Relaxed surfaces of C9Ta6Mo6InMg4Ge (Cm)

Miller indices refer to the conventional cell with roughly a = 5.4 Å, b = 9.3 Å, c = 14.7 Å, beta = 87.6°. A slab's termination, or an adsorbate's site, needn't be the most stable one. Unless it was free, the lattice is the bulk crystal's, which may come from another functional.

A (001) slab with H added as an adsorbate (C9GeHInMg4Mo6Ta6), relaxed in r2SCAN with the first 21 atoms held:
28
Lattice="5.4 0 0 -2.686 4.6846 0 0 0 27.0497" pbc="T T F"
Mg 4.221 1.074 6.248
In 1.528 2.637 6.183
Mg -1.168 4.196 6.248
Mo 2.411 1.088 8.625
Mo -0.255 2.633 8.625
Mo 2.421 4.179 8.627
C 0.616 1.064 9.685
C 3.335 2.632 9.683
C 0.625 4.203 9.683
Ta 4.218 1.071 10.959
Ta 1.525 2.633 10.964
Ta -1.169 4.192 10.959
C 2.418 1.07 12.309
C -0.275 2.63 12.309
C 2.43 4.194 12.309
Ta 0.619 1.068 13.645
Ta 3.324 2.629 13.661
Ta 0.628 4.192 13.661
C 4.186 1.069 14.929
C 1.538 2.654 14.931
C -1.155 4.163 14.929
Mo 2.354 1.07 15.997
Mo -0.237 2.568 16.022
Mo 2.457 4.248 15.967
Ge 0.61 0.955 18.131
Mg 3.031 2.737 18.424
Mg 0.6 4.171 18.402
H 1.714 3.334 19.657

A (001) slab with H added as an adsorbate (C9GeHInMg4Mo6Ta6), relaxed in r2SCAN with the first 21 atoms held:
28
Lattice="5.4 0 0 -2.686 4.6846 0 0 0 27.0497" pbc="T T F"
Ge 0.617 1.065 6.328
Mg 3.325 2.628 6.282
Mg 0.626 4.191 6.282
Mo 2.33 1.067 8.556
Mo -0.234 2.552 8.556
Mo 2.472 4.266 8.558
C 4.186 1.069 9.621
C 1.538 2.654 9.619
C -1.155 4.163 9.621
Ta 0.619 1.068 10.905
Ta 3.324 2.629 10.889
Ta 0.628 4.192 10.889
C 2.418 1.07 12.24
C -0.275 2.63 12.24
C 2.43 4.194 12.241
Ta 4.218 1.071 13.591
Ta 1.525 2.633 13.586
Ta -1.169 4.192 13.591
C 0.616 1.064 14.865
C 3.335 2.632 14.867
C 0.625 4.203 14.867
Mo 2.405 1.086 15.935
Mo -0.254 2.626 15.935
Mo 2.428 4.191 15.895
In 1.527 2.635 18.293
Mg 4.307 1.029 18.37
Mg -1.249 4.248 18.37
H 0.418 0.721 19.522

A (001) slab with OH added as an adsorbate (C9GeHInMg4Mo6OTa6), relaxed in r2SCAN with the first 21 atoms held:
29
Lattice="5.4 0 0 -2.686 4.6846 0 0 0 27.0497" pbc="T T F"
Mg 4.221 1.074 6.248
In 1.528 2.637 6.183
Mg -1.168 4.196 6.248
Mo 2.411 1.088 8.625
Mo -0.255 2.633 8.625
Mo 2.421 4.179 8.627
C 0.616 1.064 9.685
C 3.335 2.632 9.683
C 0.625 4.203 9.683
Ta 4.218 1.071 10.959
Ta 1.525 2.633 10.964
Ta -1.169 4.192 10.959
C 2.418 1.07 12.309
C -0.275 2.63 12.309
C 2.43 4.194 12.309
Ta 0.619 1.068 13.645
Ta 3.324 2.629 13.661
Ta 0.628 4.192 13.661
C 4.186 1.069 14.929
C 1.538 2.654 14.931
C -1.155 4.163 14.929
Mo 2.348 1.073 16.008
Mo -0.239 2.571 16.008
Mo 2.462 4.248 15.968
Ge 0.572 0.986 18.117
Mg 3.222 2.688 18.419
Mg 0.743 4.121 18.422
O 1.908 3.27 19.772
H 1.508 2.581 20.312

A (001) slab with OH added as an adsorbate (C9GeHInMg4Mo6OTa6), relaxed in r2SCAN with the first 21 atoms held:
29
Lattice="5.4 0 0 -2.686 4.6846 0 0 0 27.0497" pbc="T T F"
Ge 0.617 1.065 6.328
Mg 3.325 2.628 6.282
Mg 0.626 4.191 6.282
Mo 2.33 1.067 8.556
Mo -0.234 2.552 8.556
Mo 2.472 4.266 8.558
C 4.186 1.069 9.621
C 1.538 2.654 9.619
C -1.155 4.163 9.621
Ta 0.619 1.068 10.905
Ta 3.324 2.629 10.889
Ta 0.628 4.192 10.889
C 2.418 1.07 12.24
C -0.275 2.63 12.24
C 2.43 4.194 12.241
Ta 4.218 1.071 13.591
Ta 1.525 2.633 13.586
Ta -1.169 4.192 13.591
C 0.616 1.064 14.865
C 3.335 2.632 14.867
C 0.625 4.203 14.867
Mo 2.416 1.087 15.93
Mo -0.263 2.633 15.903
Mo 2.428 4.181 15.929
In 1.495 2.636 18.23
Mg 4.205 1.154 18.39
Mg -1.185 4.115 18.392
O -1.295 2.634 19.714
H 3.569 2.635 20.512
